Relaxed structures: amorphous SiO2/HfO2 with an oxide layer of 75% B and 25% Sr

Each slab has the added oxide between SiO2 below and HfO2 above. Learned potentials melted, quenched and relaxed it. DFT then relaxed only its middle, for up to 12 steps.

A slab (B6Hf24O107Si24Sr2), relaxed in r2SCAN:
163
Lattice="10.5 0 0 0 10.5 0 0 0 29" pbc="T T F"
O 7.487 4.775 5.362
O 4.785 4.361 5.472
O 6.222 2.207 5.635
O 2.153 3.563 5.831
O 9.976 4.324 5.796
O 9.567 6.902 5.827
Si 6.265 3.812 5.921
O 1.538 8.068 6.048
O 0.274 1.742 6.121
Si 8.825 5.439 6.125
O 9.984 9.557 6.216
O 6.051 10.086 6.194
O 8.296 1.01 6.288
Si 0.625 3.317 6.366
Si 3.409 4.463 6.354
O 2.889 5.972 6.376
O 4.306 8.141 6.451
Si 6.728 1.001 6.618
Si 10.488 8.053 6.565
Si 9.77 0.587 6.709
Si 2.859 7.511 6.816
Si 5.507 8.925 7.198
O 6.395 3.799 7.541
O 8.242 5.737 7.612
O 6.797 7.999 7.636
O 0.604 3.731 7.92
O 3.838 4.085 7.888
O 6.477 1.127 8.246
O 0.049 7.833 8.217
O 9.853 0.628 8.316
Si 7.15 6.618 8.429
O 2.609 7.785 8.4
O 4.895 9.647 8.516
Si 5.287 4.387 8.55
O 5.663 5.964 8.617
O 2.323 2.126 9.295
O 8.188 2.682 9.276
Si 5.641 0.276 9.375
Si 1.211 3.315 9.369
Si 9.385 1.626 9.566
O 5.626 3.613 9.921
O 7.806 6.904 9.933
Si 2.675 8.365 9.866
O 2.254 9.942 9.954
O 4.452 1.027 10.139
O 1.641 4.691 10.096
O 0.042 2.561 10.186
Sr 9.8 8.649 10.248
Si 2.849 0.957 10.3
Si 7.132 3.183 10.41
O 6.619 10.138 10.483
O 4.093 8.109 10.613
O 8.977 0.591 10.73
O 1.582 7.407 10.693
O 7.732 4.523 11.068
Si 1.866 5.846 11.198
Si 7.431 6.076 11.323
O 7.005 2.022 11.508
Si 7.542 0.387 11.633
O 3.422 5.793 11.63
O 5.896 6.377 11.615
O 2.474 1.305 11.806
Si 4.453 7.032 11.768
O 8.348 9.502 12.389
O 0.919 5.644 12.457
O 8.307 6.458 12.604
B 2.41 0.952 13.139
O 6.873 0.404 13.23
O 4.329 7.79 13.165
O 1.514 10.461 13.486
B 7.761 9.851 13.59
O 9.704 4.718 14.047
Si 0.79 5.016 13.955
O 3.167 1.593 14.051
Si 8.475 5.773 14.101
O 1.808 3.839 14.229
Sr 5.678 2.37 14.4
O 7.205 5.077 14.829
Si 4.48 7.948 14.755
O 7.914 9.444 14.838
B 1.157 10.114 14.787
O 1.095 6.226 15.037
O 8.787 7.014 15.089
O 0.672 8.894 15.051
O 4.531 9.513 15.16
O 5.942 7.514 15.31
O 3.357 7.001 15.437
Hf 2.159 2.474 15.694
O 1.296 0.561 15.799
B 2.09 6.768 15.815
Hf 6.327 9.598 16.085
O 6.984 1.089 16.17
O 4.095 2.637 16.263
O 0.369 3.337 16.396
Hf 10.169 7.75 16.391
Hf 7.095 6.346 16.561
B 9.831 2.909 17.1
O 1.617 7.128 17.063
O 9.659 1.542 17.384
O 5.699 5.409 17.434
O 8.668 3.596 17.55
O 8.971 6.375 17.523
O 9.886 9.247 17.549
O 6.754 8.339 17.663
O 5.311 10.492 17.675
O 2.225 1.825 17.816
Hf 7.674 1.648 17.912
Hf 0.699 0.2 17.961
Hf 4.321 1.777 18.056
O 6.125 2.794 18.344
O 2.159 4.68 18.323
O 2.082 9.39 18.58
Hf 2.246 6.449 18.953
Hf 9.272 5.06 19.101
Hf 5.483 4.568 19.227
Hf 5.87 9.381 19.236
O 10.479 3.543 19.345
B 3.202 9.537 19.311
O 4.044 8.446 19.367
O 7.274 0.414 19.482
Hf 1.8 2.985 19.541
O 3.939 3.088 19.506
O 3.847 0.283 19.632
O 0.664 1.043 19.719
O 7.353 5.425 19.672
O 4.023 5.868 19.742
O 0.394 6.223 19.688
O 2.183 4.52 21.333
O 5.685 4.517 21.331
O 9.18 4.519 21.33
O 2.187 9.77 21.337
O 5.68 9.768 21.331
O 9.182 9.768 21.334
O 2.182 1.798 21.529
O 5.68 1.796 21.53
O 9.182 1.795 21.527
O 2.183 7.048 21.528
O 5.683 7.045 21.525
O 9.183 7.047 21.528
Hf 0.432 0.685 21.818
Hf 3.931 0.683 21.819
Hf 7.43 0.683 21.816
Hf 0.432 5.935 21.815
Hf 3.932 5.933 21.814
Hf 7.432 5.933 21.814
Hf 2.182 3.271 22.918
Hf 5.682 3.271 22.918
Hf 9.181 3.271 22.915
Hf 2.184 8.519 22.92
Hf 5.683 8.52 22.916
Hf 9.183 8.52 22.919
O 0.431 2.126 23.342
O 3.93 2.124 23.344
O 7.432 2.125 23.34
O 0.429 4.567 23.289
O 3.933 4.566 23.29
O 7.432 4.567 23.292
O 0.433 7.374 23.342
O 3.934 7.372 23.34
O 7.433 7.374 23.34
O 0.431 9.816 23.293
O 3.935 9.815 23.296
O 7.429 9.817 23.29

A slab (B6Hf24O107Si24Sr2), relaxed in r2SCAN:
163
Lattice="10.5 0 0 0 10.5 0 0 0 29" pbc="T T F"
O 8.751 1.072 5.332
O 0.899 1.515 5.449
O 9.747 3.645 5.54
O 7.981 8.925 5.61
O 6.188 0.344 5.81
O 9.071 6.394 5.816
O 3.649 1.097 5.864
Si 9.928 2.061 5.92
Si 7.746 10.481 6.05
O 7.373 4.471 6.189
Si 8.949 4.845 6.321
Si 2.13 1.106 6.448
Si 8.864 7.868 6.491
O 10.311 8.581 6.57
Si 5.07 1.144 6.662
O 5.533 2.681 6.829
O 1.906 10.106 7.024
Si 6.373 3.944 7.339
O 9.815 1.931 7.549
O 2.064 2.247 7.581
O 8.029 0.079 7.655
O 5.334 5.141 7.68
Si 0.784 9.171 7.707
O 9.45 4.824 7.878
O 8.181 7.773 7.976
O 4.922 0.519 8.162
O 1.421 7.861 8.393
Si 9.256 0.728 8.488
O 7.304 3.575 8.633
O 10.433 10.126 8.72
O 3.167 4.187 8.829
Si 4.35 5.271 8.949
Si 2.384 2.801 9.044
O 3.718 6.763 9.028
Si 8.534 4.495 9.162
Si 7.976 7.484 9.537
Si 4.178 0.217 9.598
O 3.507 9.245 9.623
Si 2.484 7.813 9.654
O 3.241 1.571 9.783
O 8.159 5.909 9.808
O 8.817 1.11 9.981
O 1.132 2.987 10.042
O 6.502 7.657 10.239
O 5.312 5.149 10.289
O 9.056 8.416 10.253
O 9.21 3.744 10.377
O 1.853 6.411 10.465
O 1.379 8.815 10.72
O 5.308 0.288 10.856
Si 5.83 6.448 11.112
Si 0.057 3.406 11.156
Si 10.361 8.66 11.192
Si 9.105 0.908 11.554
Si 1.068 6.22 11.832
O 4.545 7.051 11.919
O 0.576 4.666 12.024
O 9.899 10.053 11.962
O 10.055 2.145 12.106
O 10.343 7.273 12.087
Si 6.013 0.622 12.262
O 7.625 0.967 12.259
O 6.835 5.927 12.313
O 5.267 1.877 13.021
O 2.124 6.567 13.009
Si 3.711 6.447 13.149
O 5.92 9.905 13.415
O 4.008 4.867 13.515
O 7.572 8.152 13.466
Si 7.576 6.52 13.616
O 2.483 0.121 14.013
O 8.985 5.854 13.952
B 6.774 9.047 14.115
B 1.457 9.935 14.091
Hf 4.752 3.207 14.324
O 0.524 9.109 14.37
O 4.051 7.328 14.491
O 6.622 3.831 14.766
O 6.693 6.229 14.998
B 9.873 9.226 15.176
O 10.492 3.9 15.326
B 6.156 5.036 15.317
O 9.208 10.39 15.318
Sr 8.495 2.33 15.385
O 6.699 9.082 15.497
Sr 4.271 9.734 15.484
Hf 10.115 5.98 15.569
O 1.516 6.152 15.654
O 4.471 2.034 15.947
O 2.205 3.074 15.927
O 9.496 8.123 15.891
B 0.812 3.101 16.039
O 4.976 4.886 15.994
Hf 3.382 6.25 16.06
O 0.28 2.147 16.877
Si 3.162 2.119 16.904
O 3.294 7.956 17.034
Hf 8.024 9.641 16.955
O 7.015 0.835 17.133
O 2.919 0.536 17.289
O 9.472 5.553 17.361
O 8.371 2.93 17.939
O 3.041 5.522 17.998
O 9.654 0.018 18.138
O 5.728 7.115 18.147
O 3.108 2.735 18.425
B 5.818 8.422 18.64
O 7.013 9.003 18.644
Hf 9.963 2.149 18.711
Hf 6.748 1.887 18.805
O 5.922 3.73 18.794
Hf 3.193 7.444 18.941
O 9.967 7.815 18.913
O 4.612 8.992 19.118
O 0.598 3.88 19.209
Hf 9.988 5.85 19.179
Hf 3.144 0.29 19.306
O 1.955 9.037 19.299
Hf 6.281 5.511 19.362
Hf 2.524 4.381 19.491
Hf 0.014 9.52 19.575
O 1.19 0.986 19.838
O 4.868 1.163 19.805
O 8.318 1.391 19.935
O 8.133 6.034 19.898
O 1.489 6.28 19.865
O 4.463 6.109 20.02
O 2.977 5.011 21.537
O 6.479 5.013 21.535
O 9.985 5.019 21.539
O 2.979 10.264 21.532
O 6.483 10.262 21.533
O 9.978 10.268 21.534
O 2.98 2.289 21.729
O 6.482 2.289 21.728
O 9.981 2.296 21.725
O 2.98 7.538 21.731
O 6.482 7.539 21.729
O 9.982 7.545 21.728
Hf 1.228 1.178 22.015
Hf 4.73 1.176 22.016
Hf 8.232 1.177 22.018
Hf 1.23 6.426 22.023
Hf 4.73 6.425 22.02
Hf 8.232 6.428 22.019
Hf 2.98 3.761 23.12
Hf 6.481 3.76 23.118
Hf 9.982 3.762 23.12
Hf 2.982 9.012 23.117
Hf 6.482 9.012 23.118
Hf 9.982 9.014 23.118
O 1.229 2.613 23.544
O 4.731 2.612 23.543
O 8.233 2.613 23.546
O 1.231 5.056 23.499
O 4.729 5.054 23.492
O 8.228 5.054 23.49
O 1.231 7.866 23.547
O 4.731 7.864 23.543
O 8.232 7.863 23.546
O 1.229 10.307 23.487
O 4.73 10.305 23.489
O 8.229 10.305 23.493

A slab (B6Hf24O107Si24Sr2), relaxed in r2SCAN:
163
Lattice="10.5 0 0 0 10.5 0 0 0 30" pbc="T T F"
O 8.5 3.417 5.497
O 6.526 1.433 6.016
Si 7.221 2.867 6.417
O 3.839 0.305 6.585
O 5.876 3.805 6.63
Si 9.366 3.855 6.887
Si 5.399 0.698 6.982
O 9.153 5.465 7.039
O 0.466 3.497 7.107
O 6.089 9.77 7.25
O 1.533 9.385 7.437
Si 2.679 0.043 7.733
O 3.312 3.668 7.73
O 8.234 2.994 7.769
O 7.688 7.738 7.827
Si 4.943 3.433 7.941
O 1.906 1.447 7.965
Si 1.785 3.06 8.032
O 5.182 1.82 8.172
Si 8.811 6.591 8.16
O 10.291 7.312 8.352
Si 6.584 8.789 8.417
Si 1.046 8.331 8.616
O 5.242 8.067 9.04
O 5.672 4.279 9.12
O 2.461 7.602 9.059
O 3.459 9.999 9.079
O 8.081 5.749 9.358
O 1.367 3.552 9.528
O 7.314 9.8 9.466
Si 3.756 8.474 9.611
O 0.505 9.265 9.829
Si 7.043 4.691 9.995
O 8.062 3.578 10.621
Si 1.43 4.146 11.033
Si 7.422 9.578 11.108
O 3.589 8.066 11.176
O 2.391 5.489 11.266
O 6.409 5.454 11.256
Si 0.113 9.725 11.326
O 10.319 4.234 11.414
O 8.974 9.973 11.438
B 9.09 3.592 11.553
O 6.965 8.051 11.579
O 1.094 0.499 11.675
O 6.284 0.028 11.799
O 2.167 2.934 11.774
Si 3.194 6.724 12.081
O 3.787 1.026 12.338
Si 6.375 6.691 12.29
O 0.456 8.524 12.301
Si 2.179 1.467 12.41
O 8.836 2.897 12.712
O 4.742 6.508 12.707
Si 5.311 0.777 12.862
O 6.207 2.129 13.275
O 2.248 7.028 13.332
O 7.206 6.231 13.613
Si 0.91 7.909 13.744
Si 7.808 2.248 13.775
O 1.667 1.669 13.941
O 8.379 0.764 14.159
O 3.148 3.923 14.203
O 10.121 7.017 14.196
O 5.077 10.416 14.234
Sr 5.349 4.589 14.413
O 7.028 8.617 14.531
O 1.305 8.976 14.824
Si 2.145 2.939 14.871
O 7.777 3.175 15.11
Hf 8.373 7.206 15.079
Si 5.98 9.555 15.291
O 0.792 3.706 15.477
Si 8.447 0.237 15.707
O 9.132 9.251 15.911
O 2.798 1.982 16.093
B 0.561 4.945 16.136
O 6.89 0.099 16.18
O 4.959 8.743 16.25
O 9.681 5.119 16.261
Sr 2.656 9.976 16.271
O 4.719 3.261 16.39
O 9.294 1.239 16.593
B 4.062 2.082 16.607
Hf 9.114 3.208 16.692
O 4.662 5.762 16.702
O 7.23 6.563 16.674
O 1.484 5.679 16.785
O 9.555 7.387 17.092
B 9.623 8.73 17.139
O 4.603 1.093 17.32
Si 4.621 4.409 17.545
Hf 5.529 7.338 17.655
O 0.281 2.913 18.049
O 1.281 0.693 18.173
O 10.005 9.406 18.216
O 8.285 3.968 18.29
Hf 8.553 6.049 18.32
O 5.834 4.082 18.482
O 3.271 4.291 18.482
B 0.352 1.649 18.613
O 6.432 9.098 18.567
Hf 1.812 5.824 18.757
O 3.819 7.254 18.869
O 3.273 10.148 18.895
Hf 5.595 0.469 18.987
O 10.41 5.342 18.997
B 2.328 0.663 19.07
O 7.187 1.545 19.143
O 6.69 6.611 19.219
O 1.423 7.53 19.738
O 10.187 1.571 19.793
O 2.456 1.715 19.881
O 8.94 7.375 19.876
Hf 6.74 3.288 20.044
Hf 10.252 3.595 20.108
Hf 10.29 8.901 20.134
Hf 3.184 8.633 20.239
O 5.034 1.95 20.279
Hf 7.102 8.307 20.306
Hf 3.531 3.293 20.353
O 1.663 4.438 20.59
O 5.142 9.497 20.686
O 8.492 4.279 20.76
O 5.094 4.482 20.837
O 8.511 9.704 20.756
O 1.551 9.778 20.779
O 3.322 3.255 22.383
O 6.818 3.259 22.386
O 10.324 3.262 22.382
O 3.323 8.507 22.374
O 6.823 8.51 22.379
O 10.322 8.512 22.383
O 3.324 0.533 22.577
O 6.825 0.538 22.572
O 10.324 0.538 22.569
O 3.322 5.781 22.57
O 6.824 5.785 22.573
O 10.322 5.789 22.58
Hf 1.57 4.67 22.865
Hf 5.073 4.666 22.864
Hf 8.573 4.673 22.867
Hf 1.573 9.92 22.861
Hf 5.074 9.92 22.861
Hf 8.574 9.921 22.861
Hf 3.324 2.004 23.968
Hf 6.824 2.003 23.967
Hf 10.325 2.005 23.963
Hf 3.324 7.254 23.958
Hf 6.824 7.257 23.962
Hf 10.324 7.259 23.968
O 1.569 3.297 24.34
O 5.069 3.299 24.343
O 8.575 3.297 24.337
O 1.575 8.549 24.334
O 5.072 8.549 24.332
O 8.573 8.551 24.335
O 1.572 0.855 24.39
O 5.076 0.857 24.388
O 8.574 0.856 24.389
O 1.575 6.108 24.391
O 5.073 6.107 24.385
O 8.571 6.109 24.396

A slab (B6Hf24O107Si24Sr2), relaxed in r2SCAN:
163
Lattice="10.5 0 0 0 10.5 0 0 0 29" pbc="T T F"
O 1.021 2.878 5.399
O 8.848 3.365 5.379
O 9.662 0.844 5.53
O 8.934 8.699 5.527
O 3.728 3.622 5.565
O 1.872 5.429 5.586
O 8.555 5.945 5.609
O 5.6 1.878 5.867
Si 10.038 2.383 5.919
O 6.349 4.383 5.861
Si 2.183 3.877 5.995
Si 7.954 4.515 6.125
O 3.03 7.819 6.213
Si 5.149 3.364 6.313
Si 9.135 7.288 6.328
Si 8.817 10.15 6.262
O 4.617 9.996 6.382
O 7.244 10.468 6.378
Si 1.817 6.752 6.541
O 0.26 7.228 6.506
Si 5.798 0.552 6.758
Si 4.233 8.568 7.048
O 5.679 7.827 7.243
O 10.024 2.492 7.547
O 2.139 3.711 7.616
O 8.171 4.303 7.741
O 8.223 7.359 7.687
O 9.385 9.998 7.763
O 4.959 3.397 7.941
O 2.187 6.271 8.053
O 5.723 0.973 8.34
Si 6.803 7.678 8.412
Si 9.48 3.697 8.489
O 0.044 4.913 8.592
Si 1.66 4.864 8.648
O 3.749 8.803 8.562
O 1.15 9.013 8.56
Si 10.202 9.527 9.044
Si 5.207 2.317 9.171
O 6.979 9.02 9.35
O 6.313 6.544 9.463
Si 2.333 8.317 9.452
O 9.374 3.125 9.952
O 9.403 8.486 9.999
O 0.009 0.308 10.063
O 3.972 1.97 10.082
O 6.418 3.006 10.1
O 2.229 4.675 10.149
O 1.38 7.063 10.153
Si 7.965 8.918 10.651
O 2.77 8.895 10.957
Si 6.139 6.697 11.077
Si 1.492 5.755 11.153
O 8.292 10.339 11.428
Si 9.818 0.467 11.545
Si 9.665 3.532 11.487
Si 6.656 3.689 11.547
O 4.757 7.389 11.546
O 7.339 7.726 11.573
Sr 2.659 1.003 11.66
O 0.228 4.8 11.682
O 6.091 5.213 11.661
O 10.117 2.024 12.036
O 8.214 3.932 12.003
Si 3.309 7.802 12.11
O 2.422 6.423 12.308
O 0.208 10.009 12.514
O 5.993 2.763 12.684
O 3.439 8.592 13.494
B 10.371 9.513 13.796
O 2.827 0.406 13.987
O 0.321 8.273 14.117
Si 6.348 2.732 14.283
B 2.863 9.601 14.336
O 7.896 2.458 14.555
O 9.652 10.3 14.608
O 5.492 1.459 14.882
O 5.685 4.03 14.962
B 10.494 7.512 15.257
O 9.165 7.155 15.384
O 2.611 9.284 15.615
Hf 9.041 1.297 15.714
B 5.894 0.534 15.836
O 2.753 2.694 15.796
Sr 4.675 7.794 15.819
O 10.439 2.566 15.937
O 3.394 5.673 15.937
O 0.911 7.128 16.148
O 4.942 10.145 16.176
Hf 3.138 0.726 16.273
Hf 4.231 3.97 16.318
O 7.145 0.553 16.38
O 7.042 8.418 16.483
Si 8.197 7.318 16.666
O 7.517 5.882 17.075
Hf 1.275 2.96 17.319
Hf 2.037 6.216 17.496
O 1.646 0.939 17.613
O 4.408 1.751 17.622
O 0.291 4.733 17.569
O 9.341 0.555 17.655
O 5.566 4.721 17.797
B 6.409 5.84 17.906
O 3.351 7.68 17.884
O 9.023 8.075 17.867
O 2.901 4.302 18.03
Hf 7.639 9.818 18.086
O 6.064 6.837 18.729
O 5.853 9.546 18.921
O 7.026 1.177 18.982
O 0.528 2.704 19.24
Hf 0.019 0.657 19.292
O 0.92 6.368 19.315
Hf 4.907 0.991 19.439
O 0.905 9.442 19.417
B 7.256 2.432 19.487
Hf 10.1 4.633 19.451
Hf 4.515 8.045 19.454
Hf 4.434 4.307 19.552
Hf 10.16 7.93 19.565
O 8.496 2.938 19.81
O 6.063 3.026 19.786
O 8.838 9.728 19.883
O 3.542 2.607 20.038
O 3.705 6.152 20.024
O 8.896 6.162 19.96
O 3.664 9.863 19.984
O 4.775 0.98 21.617
O 10.022 0.977 21.598
O 4.773 4.479 21.616
O 10.023 4.472 21.601
O 4.776 7.974 21.616
O 10.023 7.978 21.599
O 2.247 0.976 21.804
O 7.494 0.973 21.801
O 2.249 4.473 21.807
O 7.494 4.475 21.795
O 2.25 7.978 21.806
O 7.495 7.973 21.792
Hf 3.365 2.724 22.102
Hf 8.612 2.725 22.079
Hf 3.366 6.226 22.1
Hf 8.613 6.224 22.079
Hf 3.363 9.727 22.099
Hf 8.611 9.724 22.078
Hf 0.77 0.974 23.187
Hf 6.03 0.972 23.199
Hf 0.775 4.471 23.189
Hf 6.03 4.474 23.196
Hf 0.774 7.975 23.187
Hf 6.032 7.971 23.194
O 1.922 2.722 23.624
O 4.736 2.728 23.576
O 7.178 2.725 23.612
O 9.98 2.724 23.554
O 1.921 6.224 23.616
O 4.734 6.226 23.576
O 7.179 6.224 23.61
O 9.981 6.225 23.554
O 1.92 9.725 23.62
O 4.734 9.727 23.571
O 7.178 9.718 23.613
O 9.979 9.73 23.553

A slab (B6Hf24O107Si24Sr2), relaxed in r2SCAN:
163
Lattice="10.5 0 0 0 10.5 0 0 0 29" pbc="T T F"
O 0.058 4.29 5.223
O 0.013 8.662 5.215
O 9.067 2.102 5.332
O 8.322 10.027 5.294
O 1.52 6.485 5.466
O 8.272 7.332 5.489
O 6.614 1.457 5.613
O 2.605 4.09 5.588
O 2.578 8.879 5.555
O 8.034 4.657 5.686
Si 9.26 3.594 5.892
Si 1.286 8.006 5.944
Si 9.034 8.709 5.865
Si 8.101 0.973 5.968
Si 1.323 4.971 5.963
O 4.821 10.1 5.979
O 4.25 2.17 6.072
O 4.728 7.453 6.109
O 4.949 4.838 6.411
Si 3.943 8.838 6.405
Si 5.319 1.043 6.468
Si 3.852 3.66 6.501
Si 8.076 6.075 6.492
Si 5.199 6.271 7.115
O 6.773 6.34 7.376
O 9.481 3.463 7.51
O 9.126 8.83 7.489
O 8.233 0.871 7.591
O 1.112 4.947 7.591
O 9.29 6.03 7.574
O 1.049 8.034 7.556
O 3.565 8.89 7.984
O 5.707 0.946 8.059
O 3.523 3.583 8.061
Si 10.117 4.784 8.213
Si 10.39 8.672 8.492
O 4.507 6.543 8.563
Si 7.152 0.854 8.81
O 1.491 1.993 8.838
O 0.24 10.164 8.958
Si 3.88 7.883 9.199
Si 2.689 3.04 9.311
O 7.478 2.163 9.74
O 10.079 7.727 9.748
Si 0.73 0.92 9.795
O 10.037 4.704 9.793
O 7.327 10.092 9.839
O 2.533 7.706 10.073
O 2.259 4.309 10.232
O 5.003 8.437 10.21
O 3.603 2.21 10.357
O 10.003 1.679 10.511
O 1.808 0.358 10.874
Si 8.516 2.103 10.999
Si 3.146 1.084 11.429
Si 9.75 4.73 11.386
Si 9.891 7.743 11.356
O 4.467 0.197 11.465
Si 7.62 9.91 11.462
Si 4.853 9.162 11.65
O 8.608 3.594 11.674
Si 2.357 7.645 11.692
O 8.864 8.917 11.727
Si 2.149 4.615 11.822
O 9.338 6.257 11.775
O 7.981 0.918 11.981
O 0.833 8.066 12.044
O 2.561 6.125 12.138
O 0.597 4.33 12.196
O 6.362 9.216 12.233
O 3.574 8.47 12.399
O 3.213 3.857 12.779
O 2.776 1.562 12.922
B 3.272 2.675 13.542
Sr 5.586 4.487 14.024
O 6.533 1.088 14.562
O 3.912 2.737 14.693
O 7.526 3.146 14.988
O 5.07 6.687 15.023
B 5.957 0.02 15.236
B 7.569 1.783 15.174
O 4.588 0.036 15.338
O 7.136 5.611 15.474
B 6.07 6.402 15.867
O 6.665 9.591 15.924
O 8.461 1.192 15.993
O 10.162 3.65 16.112
O 9.207 8.338 16.42
Hf 8.289 4.284 16.528
Hf 4.186 1.738 16.586
Sr 4.434 8.608 16.751
B 0.523 3.713 17.127
O 9.245 6.016 17.125
B 9.711 7.308 17.097
Hf 8.329 10.011 17.133
O 5.952 6.729 17.216
O 3.762 3.527 17.357
O 5.827 1.573 17.581
O 1.052 4.89 17.667
O 3.188 0.571 17.785
O 1 2.589 17.835
O 6.848 4.014 17.935
O 0.248 7.45 18.056
O 10.211 10.294 18.114
O 7.371 9.202 18.66
O 8.236 1.3 18.772
O 9.331 3.767 18.794
Hf 2.576 4.035 18.799
Hf 6.11 5.683 18.887
Hf 10.126 1.723 19.075
O 3.76 5.763 19.081
O 2.911 8.878 19.101
Hf 9.987 5.564 19.197
Hf 6.603 2.28 19.291
O 7.985 6.272 19.344
Hf 0.752 8.955 19.326
Hf 3.324 0.592 19.781
O 2.864 2.468 19.972
O 5.63 7.433 20.035
O 0.833 0.433 20.152
O 5.26 0.903 20.185
Hf 3.602 7.321 20.232
Hf 7.73 8.151 20.226
O 5.887 4.154 20.298
O 1.062 4.665 20.273
O 9.741 8.113 20.392
O 1.665 7.512 20.822
O 7.323 1.965 21.403
O 9.989 2.341 21.442
O 2.619 10.342 21.63
O 9.652 5.669 21.685
O 7.389 6.752 21.808
O 3.973 5.966 21.924
O 7.562 9.583 21.863
O 4.877 9.341 22.005
Hf 0.766 0.79 22.205
Hf 0.48 4.135 22.169
Hf 5.464 4.448 22.19
Hf 5.906 0.686 22.273
O 4.77 2.526 22.345
Hf 0.372 7.397 22.427
O 10.414 9.366 22.541
O 1.793 2.686 22.697
Hf 6.044 7.87 22.952
Hf 8.464 2.371 23.115
O 7.098 3.866 23.237
O 1.408 5.592 23.176
Hf 8.253 5.679 23.332
Hf 3.252 9.506 23.408
O 5.974 5.942 23.639
O 1.956 7.92 23.634
Hf 8.637 9.65 23.574
O 9.785 0.922 23.726
Hf 3.262 6.179 23.739
O 7.286 0.828 23.781
Hf 3.379 2.277 23.778
O 9.56 4.06 23.758
O 9.336 7.339 23.818
O 2.057 0.569 23.938
O 4.57 0.587 23.898
O 4.341 7.892 24.172
O 3.71 4.227 24.253
O 7.103 8.628 24.345

A slab (B6Hf24O107Si24Sr2), relaxed in r2SCAN:
163
Lattice="10.5 0 0 0 10.5 0 0 0 29" pbc="T T F"
O 4.976 3.59 5.413
O 7.311 4.863 5.465
O 5.118 6.359 5.473
O 6.064 8.851 5.525
O 5.819 0.955 5.614
O 8.28 0.032 5.746
O 8.697 2.614 5.719
O 0.345 1.408 5.792
O 3.318 1.573 5.891
Si 5.746 4.946 5.929
O 3.46 8.271 6.128
Si 4.845 2.131 6.165
O 9.864 5.05 6.223
Si 5.002 7.804 6.203
Si 6.719 10.214 6.15
Si 9.296 1.217 6.295
Si 8.514 4.124 6.277
Si 1.825 1.175 6.469
O 1.703 10.051 6.475
O 1.164 7.209 6.68
Si 2.095 8.552 6.955
Si 0.31 5.913 7.254
O 5.679 4.941 7.562
O 5.481 2.404 7.675
O 1.847 2.175 7.757
O 7.958 3.794 7.774
O 5.318 7.782 7.803
O 6.62 9.999 7.787
O 9.252 0.925 7.925
O 1.253 4.799 7.987
Si 6.4 3.652 8.246
O 9.771 6.56 8.28
O 2.117 8.838 8.554
Si 1.799 3.466 8.736
Si 5.643 9.071 8.736
O 8.858 8.914 8.954
O 4.357 10.012 9.054
Si 8.831 0.029 9.228
O 3.189 3.835 9.501
Si 9.215 7.429 9.515
O 6.439 3.693 9.826
Si 3.011 9.538 9.787
O 7.532 0.629 10.043
O 0.914 2.751 9.968
O 6.253 8.623 10.104
O 7.94 6.704 10.234
O 10.005 0.126 10.361
O 2.206 0.316 10.369
O 10.343 7.484 10.689
Si 1.555 1.66 11.022
O 3.769 8.712 11.025
Si 3.241 3.953 11.142
Si 6.255 3.765 11.418
Si 5.375 8.764 11.478
Si 7.086 0.778 11.626
O 2.291 5.187 11.565
O 4.723 4.164 11.695
O 2.699 2.542 11.783
Si 7.398 6.568 11.773
Si 9.933 0.082 11.985
O 6.64 2.296 11.97
O 7.132 4.987 12.048
O 5.888 10.23 12
O 6.07 7.452 12.201
O 0.569 1.233 12.285
Si 10.165 7.583 12.302
O 8.443 0.454 12.476
O 10.351 9.164 12.646
O 8.656 7.058 12.72
Si 2.179 5.919 13.023
O 0.689 6.626 13.086
O 3.269 7.108 13.062
O 3.983 9.131 13.979
B 3.66 7.835 14.146
O 2.429 4.847 14.167
Sr 1.498 2.468 14.586
B 4.252 10.369 14.653
O 3.295 0.807 14.856
O 5.508 0.115 15.123
O 4.75 3.447 15.154
O 9.856 3.376 15.295
O 3.706 7.154 15.374
Sr 8.894 5.87 15.605
Hf 3.621 4.771 15.971
Hf 4.95 1.661 16.313
B 9.033 3.219 16.348
O 7.815 3.824 16.399
O 9.859 7.959 16.399
B 3.275 8.066 16.441
O 1.908 4.007 16.545
O 7.477 8.215 16.524
O 1.997 8.387 16.467
B 8.74 8.598 16.861
O 4.271 8.496 17.244
O 4.199 3.352 17.51
O 4.747 5.801 17.535
O 6.434 2.116 17.582
O 9.593 2.663 17.571
O 3.825 0.781 17.732
O 7.35 5.883 17.72
O 10.146 5.627 17.797
Hf 6.265 4.083 17.914
Hf 6.119 7.526 17.923
O 9.055 9.499 17.881
Hf 0.681 8.151 18.06
Hf 0.735 3.949 18.178
O 2.108 6.925 18.691
O 6.114 9.473 18.662
O 1.592 1.858 18.807
O 1.542 9.923 18.84
Hf 4.136 9.695 19.034
B 0.963 0.657 19.092
Hf 3.587 2.45 19.23
Hf 8.773 5.882 19.318
Hf 8.616 2.327 19.423
O 7.574 4.043 19.432
O 2.344 4.22 19.357
Hf 3.584 5.859 19.395
O 7.424 7.497 19.551
Hf 7.986 9.482 19.582
O 10.233 0.759 19.744
O 4.694 7.601 19.727
O 10.05 7.608 19.737
O 4.916 4.144 19.776
O 7.515 0.836 19.886
O 10.051 4.085 19.877
O 4.657 0.842 19.97
O 3.659 2.431 21.481
O 8.91 2.427 21.48
O 3.661 5.924 21.475
O 8.909 5.929 21.476
O 3.659 9.44 21.473
O 8.907 9.439 21.472
O 0.934 2.429 21.679
O 6.185 2.426 21.669
O 0.931 5.926 21.673
O 6.183 5.922 21.676
O 0.932 9.43 21.669
O 6.181 9.425 21.673
Hf 5.066 0.676 21.961
Hf 10.316 0.679 21.964
Hf 5.066 4.172 21.966
Hf 10.318 4.175 21.967
Hf 5.072 7.674 21.963
Hf 10.319 7.679 21.959
Hf 2.402 2.427 23.067
Hf 7.649 2.423 23.062
Hf 2.404 5.926 23.058
Hf 7.654 5.923 23.061
Hf 2.403 9.431 23.057
Hf 7.654 9.428 23.058
O 3.692 0.679 23.435
O 8.941 0.675 23.436
O 3.694 4.178 23.439
O 8.941 4.178 23.435
O 3.696 7.68 23.428
O 8.946 7.68 23.429
O 1.25 0.676 23.491
O 6.499 0.676 23.487
O 1.253 4.18 23.493
O 6.502 4.171 23.491
O 1.257 7.678 23.481
O 6.507 7.674 23.487
